Relaxed crystal structures

CeTi2B6 (P6/mmm), relaxed in PBE:
{"group": "P6/mmm", "cell": {"a": 3.071, "c": 10.721}, "sites": [["Ce", "1a", 0, 0, 0], ["Ti", "2e", 0, 0, 0.3504], ["B", "4h", "1/3", "2/3", 0.2021], ["B", "2d", "1/3", "2/3", 0.5]]}
